Relaxed structures from a DFT study of CH3CH adsorbed on Mo(111)

They can include metastable forms and reference structures, such as a clean host or a free molecule. Learned potentials proposed many of the starting structures, and made any amorphous part.

A slab (C2H4Mo84), relaxed in rev-vdW-DF2 with the first 42 atoms held:
90
Lattice="11.7814 0 0 -5.8907 10.203 0 0 0 27.5" pbc="T T F"
Mo 9.257 0.486 6
Mo 1.683 1.943 6
Mo 5.891 3.401 6
Mo -1.683 4.859 6
Mo 2.525 6.316 6
Mo 6.732 7.774 6
Mo -0.841 9.231 6
Mo 6.732 0.972 6.909
Mo -0.841 2.429 6.909
Mo 3.366 3.887 6.909
Mo 7.574 5.344 6.909
Mo 0 6.802 6.909
Mo 4.208 8.26 6.909
Mo -3.366 9.717 6.909
Mo 0 0 7.818
Mo 4.208 1.458 7.818
Mo 8.415 2.915 7.818
Mo 0.842 4.373 7.818
Mo 5.049 5.83 7.818
Mo -2.525 7.288 7.818
Mo 1.683 8.745 7.818
Mo 9.257 0.486 8.727
Mo 1.683 1.943 8.727
Mo 5.891 3.401 8.727
Mo -1.683 4.859 8.727
Mo 2.525 6.316 8.727
Mo 6.732 7.774 8.727
Mo -0.841 9.231 8.727
Mo 6.732 0.972 9.636
Mo -0.841 2.429 9.636
Mo 3.366 3.887 9.636
Mo 7.574 5.344 9.636
Mo 0 6.802 9.636
Mo 4.208 8.26 9.636
Mo -3.366 9.717 9.636
Mo 0 0 10.545
Mo 4.208 1.458 10.545
Mo 8.415 2.915 10.545
Mo 0.842 4.373 10.545
Mo 5.049 5.83 10.545
Mo -2.525 7.288 10.545
Mo 1.683 8.745 10.545
Mo 9.257 0.487 11.469
Mo 1.678 1.946 11.47
Mo 5.889 3.401 11.461
Mo -1.682 4.858 11.461
Mo 2.528 6.317 11.468
Mo 6.731 7.777 11.463
Mo -0.836 9.233 11.465
Mo 7.581 5.35 12.348
Mo 6.741 0.967 12.394
Mo -0.851 2.426 12.413
Mo 3.362 3.888 12.393
Mo 0.003 6.798 12.396
Mo 4.206 8.249 12.412
Mo -3.37 9.714 12.395
Mo 11.766 0.002 13.304
Mo 4.196 1.448 13.287
Mo 8.407 2.93 13.306
Mo 0.84 4.365 13.298
Mo 5.064 5.828 13.306
Mo -2.531 7.286 13.286
Mo 1.685 8.746 13.299
Mo 5.87 3.382 14.184
Mo 9.253 0.488 14.288
Mo 1.664 1.943 14.288
Mo -1.687 4.851 14.261
Mo 2.528 6.315 14.289
Mo 6.712 7.772 14.261
Mo -0.847 9.222 14.279
Mo 6.735 0.994 15.02
Mo 3.388 3.893 15.021
Mo 7.582 5.358 15.029
Mo -0.007 6.79 15.019
Mo 4.206 8.226 15.05
Mo -3.38 9.707 15.019
Mo -0.885 2.434 15.051
Mo 11.773 0.002 15.747
Mo 4.192 1.441 15.732
Mo 0.841 4.375 15.742
Mo 1.678 8.744 15.744
Mo 8.295 3.007 15.812
Mo 5.147 5.729 15.814
Mo -2.485 7.341 15.759
C 6.998 4.692 16.976
H 6.299 3.879 17.27
H -3.479 6.205 17.908
C 7.597 5.394 18.196
H 8.176 4.708 18.842
H 6.83 5.875 18.831

A slab (C2H4Mo84), relaxed in rev-vdW-DF2 with the first 42 atoms held:
90
Lattice="11.7814 0 0 -5.8907 10.203 0 0 0 27.5" pbc="T T F"
Mo 9.257 0.486 6
Mo 1.683 1.943 6
Mo 5.891 3.401 6
Mo -1.683 4.859 6
Mo 2.525 6.316 6
Mo 6.732 7.774 6
Mo -0.841 9.231 6
Mo 6.732 0.972 6.909
Mo -0.841 2.429 6.909
Mo 3.366 3.887 6.909
Mo 7.574 5.344 6.909
Mo 0 6.802 6.909
Mo 4.208 8.26 6.909
Mo -3.366 9.717 6.909
Mo 0 0 7.818
Mo 4.208 1.458 7.818
Mo 8.415 2.915 7.818
Mo 0.842 4.373 7.818
Mo 5.049 5.83 7.818
Mo -2.525 7.288 7.818
Mo 1.683 8.745 7.818
Mo 9.257 0.486 8.727
Mo 1.683 1.943 8.727
Mo 5.891 3.401 8.727
Mo -1.683 4.859 8.727
Mo 2.525 6.316 8.727
Mo 6.732 7.774 8.727
Mo -0.841 9.231 8.727
Mo 6.732 0.972 9.636
Mo -0.841 2.429 9.636
Mo 3.366 3.887 9.636
Mo 7.574 5.344 9.636
Mo 0 6.802 9.636
Mo 4.208 8.26 9.636
Mo -3.366 9.717 9.636
Mo 0 0 10.545
Mo 4.208 1.458 10.545
Mo 8.415 2.915 10.545
Mo 0.842 4.373 10.545
Mo 5.049 5.83 10.545
Mo -2.525 7.288 10.545
Mo 1.683 8.745 10.545
Mo 9.256 0.489 11.464
Mo 1.684 1.944 11.469
Mo 5.888 3.405 11.468
Mo -1.684 4.854 11.469
Mo 2.521 6.314 11.463
Mo 6.732 7.775 11.459
Mo -0.845 9.236 11.463
Mo 4.19 8.257 12.348
Mo 6.728 0.969 12.398
Mo -0.842 2.416 12.414
Mo 3.367 3.888 12.414
Mo 7.568 5.334 12.392
Mo -0.002 6.796 12.397
Mo -3.371 9.722 12.394
Mo 4.199 1.462 13.299
Mo 8.414 2.92 13.299
Mo 0.837 4.361 13.302
Mo 5.035 5.845 13.303
Mo -2.52 7.282 13.286
Mo 1.679 8.744 13.289
Mo 5.874 10.189 13.306
Mo 6.744 7.765 14.178
Mo 9.252 0.488 14.265
Mo 1.671 1.942 14.286
Mo 5.877 3.408 14.289
Mo -1.686 4.847 14.288
Mo 2.518 6.304 14.265
Mo -0.843 9.237 14.281
Mo 6.733 0.975 15.023
Mo -0.839 2.389 15.049
Mo 3.382 3.908 15.048
Mo 7.544 5.361 15.021
Mo 0 6.795 15.022
Mo 4.181 8.258 15.03
Mo -3.397 9.707 15.015
Mo 4.192 1.459 15.744
Mo 8.399 2.915 15.744
Mo 0.827 4.359 15.748
Mo -2.523 7.285 15.731
Mo 5.071 5.972 15.816
Mo 1.601 8.753 15.759
Mo 5.859 10.056 15.81
C 5.053 8.095 16.977
H 6.109 7.892 17.259
H 3.101 8.473 17.93
C 4.159 8.267 18.207
H 4.134 7.366 18.846
H 4.472 9.114 18.845

A slab (C2H4Mo84), relaxed in rev-vdW-DF2 with the first 42 atoms held:
90
Lattice="11.7814 0 0 -5.8907 10.203 0 0 0 27.5" pbc="T T F"
Mo 9.257 0.486 6
Mo 1.683 1.943 6
Mo 5.891 3.401 6
Mo -1.683 4.859 6
Mo 2.525 6.316 6
Mo 6.732 7.774 6
Mo -0.841 9.231 6
Mo 6.732 0.972 6.909
Mo -0.841 2.429 6.909
Mo 3.366 3.887 6.909
Mo 7.574 5.344 6.909
Mo 0 6.802 6.909
Mo 4.208 8.26 6.909
Mo -3.366 9.717 6.909
Mo 0 0 7.818
Mo 4.208 1.458 7.818
Mo 8.415 2.915 7.818
Mo 0.842 4.373 7.818
Mo 5.049 5.83 7.818
Mo -2.525 7.288 7.818
Mo 1.683 8.745 7.818
Mo 9.257 0.486 8.727
Mo 1.683 1.943 8.727
Mo 5.891 3.401 8.727
Mo -1.683 4.859 8.727
Mo 2.525 6.316 8.727
Mo 6.732 7.774 8.727
Mo -0.841 9.231 8.727
Mo 6.732 0.972 9.636
Mo -0.841 2.429 9.636
Mo 3.366 3.887 9.636
Mo 7.574 5.344 9.636
Mo 0 6.802 9.636
Mo 4.208 8.26 9.636
Mo -3.366 9.717 9.636
Mo 0 0 10.545
Mo 4.208 1.458 10.545
Mo 8.415 2.915 10.545
Mo 0.842 4.373 10.545
Mo 5.049 5.83 10.545
Mo -2.525 7.288 10.545
Mo 1.683 8.745 10.545
Mo 9.254 0.491 11.47
Mo 1.683 1.937 11.468
Mo 5.887 3.398 11.464
Mo -1.683 4.857 11.463
Mo 2.52 6.321 11.463
Mo 6.732 7.775 11.467
Mo -0.84 9.233 11.468
Mo 6.736 0.974 12.411
Mo -0.845 2.417 12.389
Mo 3.364 3.877 12.395
Mo 7.559 5.344 12.357
Mo -0.001 6.806 12.388
Mo 4.207 8.26 12.399
Mo -3.366 9.701 12.413
Mo 11.776 0.003 13.299
Mo 4.207 1.442 13.303
Mo 8.401 2.934 13.306
Mo 0.844 4.37 13.285
Mo 5.041 5.83 13.283
Mo -2.544 7.27 13.294
Mo 1.675 8.752 13.298
Mo -1.664 4.852 14.178
Mo 9.243 0.499 14.291
Mo 1.689 1.918 14.285
Mo 5.876 3.382 14.269
Mo 2.527 6.324 14.278
Mo 6.749 7.779 14.272
Mo -0.855 9.214 14.277
Mo 6.751 0.988 15.048
Mo -0.862 2.444 15.016
Mo 3.358 3.872 15.018
Mo 7.514 5.342 15.023
Mo -0.019 6.795 15.014
Mo 4.213 8.265 15.022
Mo -3.361 9.698 15.058
Mo 11.752 0.005 15.746
Mo 0.854 4.364 15.732
Mo 4.977 5.829 15.743
Mo 1.675 8.753 15.746
Mo 4.207 1.442 15.752
Mo 8.439 3.032 15.809
Mo -2.486 7.177 15.857
C 8.669 5.282 16.848
H -2.208 4.68 17.103
H -3.485 7.27 17.796
C 8.19 6.141 18.002
H 7.108 6.064 18.205
H -3.028 5.977 18.935

A slab (C2H4Mo84), relaxed in rev-vdW-DF2 with the first 42 atoms held:
90
Lattice="11.7814 0 0 -5.8907 10.203 0 0 0 27.5" pbc="T T F"
Mo 9.257 0.486 6
Mo 1.683 1.943 6
Mo 5.891 3.401 6
Mo -1.683 4.859 6
Mo 2.525 6.316 6
Mo 6.732 7.774 6
Mo -0.841 9.231 6
Mo 6.732 0.972 6.909
Mo -0.841 2.429 6.909
Mo 3.366 3.887 6.909
Mo 7.574 5.344 6.909
Mo 0 6.802 6.909
Mo 4.208 8.26 6.909
Mo -3.366 9.717 6.909
Mo 0 0 7.818
Mo 4.208 1.458 7.818
Mo 8.415 2.915 7.818
Mo 0.842 4.373 7.818
Mo 5.049 5.83 7.818
Mo -2.525 7.288 7.818
Mo 1.683 8.745 7.818
Mo 9.257 0.486 8.727
Mo 1.683 1.943 8.727
Mo 5.891 3.401 8.727
Mo -1.683 4.859 8.727
Mo 2.525 6.316 8.727
Mo 6.732 7.774 8.727
Mo -0.841 9.231 8.727
Mo 6.732 0.972 9.636
Mo -0.841 2.429 9.636
Mo 3.366 3.887 9.636
Mo 7.574 5.344 9.636
Mo 0 6.802 9.636
Mo 4.208 8.26 9.636
Mo -3.366 9.717 9.636
Mo 0 0 10.545
Mo 4.208 1.458 10.545
Mo 8.415 2.915 10.545
Mo 0.842 4.373 10.545
Mo 5.049 5.83 10.545
Mo -2.525 7.288 10.545
Mo 1.683 8.745 10.545
Mo 9.256 0.486 11.465
Mo 1.686 1.943 11.463
Mo 5.889 3.401 11.468
Mo -1.685 4.857 11.458
Mo 2.523 6.314 11.471
Mo 6.73 7.769 11.464
Mo -0.835 9.236 11.466
Mo 6.739 0.975 12.416
Mo -0.839 2.415 12.358
Mo 3.356 3.884 12.411
Mo 7.566 5.332 12.39
Mo 0.005 6.796 12.395
Mo 4.206 8.25 12.398
Mo -3.365 9.713 12.392
Mo 11.777 0.003 13.287
Mo 4.212 1.468 13.304
Mo 8.422 2.906 13.309
Mo 0.83 4.35 13.305
Mo 5.041 5.817 13.3
Mo -2.529 7.295 13.281
Mo 1.671 8.746 13.3
Mo -1.687 4.873 14.17
Mo 9.241 0.48 14.269
Mo 1.681 1.953 14.262
Mo 5.888 3.392 14.29
Mo 2.508 6.3 14.277
Mo 6.721 7.769 14.281
Mo -0.844 9.248 14.273
Mo -0.855 2.413 15.037
Mo 7.589 5.321 15.015
Mo -0.013 6.786 15.017
Mo 4.195 8.252 15.018
Mo -3.368 9.722 15.015
Mo 6.75 0.991 15.058
Mo 3.313 3.894 15.055
Mo 4.208 1.456 15.748
Mo 5.039 5.82 15.742
Mo -2.551 7.301 15.724
Mo 1.681 8.741 15.744
Mo 5.916 10.127 15.742
Mo 8.548 2.976 15.818
Mo 0.697 4.321 15.867
C -1.099 3.285 17.006
H -0.196 5.38 17.344
H -1.915 5.262 17.561
H -0.87 2.479 17.729
C -1.024 4.62 17.709
H -0.815 4.519 18.786

A slab (C2H4Mo84), relaxed in rev-vdW-DF2 with the first 42 atoms held:
90
Lattice="11.7814 0 0 -5.8907 10.203 0 0 0 27.5" pbc="T T F"
Mo 9.257 0.486 6
Mo 1.683 1.943 6
Mo 5.891 3.401 6
Mo -1.683 4.859 6
Mo 2.525 6.316 6
Mo 6.732 7.774 6
Mo -0.841 9.231 6
Mo 6.732 0.972 6.909
Mo -0.841 2.429 6.909
Mo 3.366 3.887 6.909
Mo 7.574 5.344 6.909
Mo 0 6.802 6.909
Mo 4.208 8.26 6.909
Mo -3.366 9.717 6.909
Mo 0 0 7.818
Mo 4.208 1.458 7.818
Mo 8.415 2.915 7.818
Mo 0.842 4.373 7.818
Mo 5.049 5.83 7.818
Mo -2.525 7.288 7.818
Mo 1.683 8.745 7.818
Mo 9.257 0.486 8.727
Mo 1.683 1.943 8.727
Mo 5.891 3.401 8.727
Mo -1.683 4.859 8.727
Mo 2.525 6.316 8.727
Mo 6.732 7.774 8.727
Mo -0.841 9.231 8.727
Mo 6.732 0.972 9.636
Mo -0.841 2.429 9.636
Mo 3.366 3.887 9.636
Mo 7.574 5.344 9.636
Mo 0 6.802 9.636
Mo 4.208 8.26 9.636
Mo -3.366 9.717 9.636
Mo 0 0 10.545
Mo 4.208 1.458 10.545
Mo 8.415 2.915 10.545
Mo 0.842 4.373 10.545
Mo 5.049 5.83 10.545
Mo -2.525 7.288 10.545
Mo 1.683 8.745 10.545
Mo 9.256 0.495 11.463
Mo 1.682 1.943 11.461
Mo 5.897 3.402 11.467
Mo -1.681 4.859 11.477
Mo 2.516 6.317 11.453
Mo 6.737 7.769 11.463
Mo -0.844 9.225 11.468
Mo 6.733 0.967 12.396
Mo -0.843 2.432 12.407
Mo 3.371 3.876 12.389
Mo 7.577 5.343 12.407
Mo -0.012 6.793 12.403
Mo 4.207 8.263 12.388
Mo -3.364 9.706 12.4
Mo 4.202 1.447 13.289
Mo 8.416 2.932 13.299
Mo 0.84 4.37 13.289
Mo 5.019 5.836 13.276
Mo -2.529 7.266 13.304
Mo 1.68 8.752 13.281
Mo 5.888 10.201 13.28
Mo 9.246 0.499 14.292
Mo 1.696 1.929 14.285
Mo 5.885 3.379 14.279
Mo 2.521 6.326 14.25
Mo 6.734 7.797 14.274
Mo -0.842 9.235 14.289
Mo -1.683 4.839 14.443
Mo 6.731 0.96 15.028
Mo -0.796 2.375 15.03
Mo 3.365 3.874 15.006
Mo 0.052 6.833 15.014
Mo 4.2 8.265 15.007
Mo -3.358 9.704 15.035
Mo 7.378 5.408 15.056
Mo 4.197 1.442 15.747
Mo 8.469 2.919 15.742
Mo 0.882 4.363 15.73
Mo 5.877 10.189 15.747
Mo 4.96 5.853 15.76
Mo -2.498 7.254 15.79
Mo 1.681 8.75 15.752
C -2.649 5.094 16.43
H 8.075 4.686 16.814
C -1.968 5.529 17.723
H -1.499 6.565 17.662
H -1.096 4.889 17.955
H -2.65 5.543 18.589
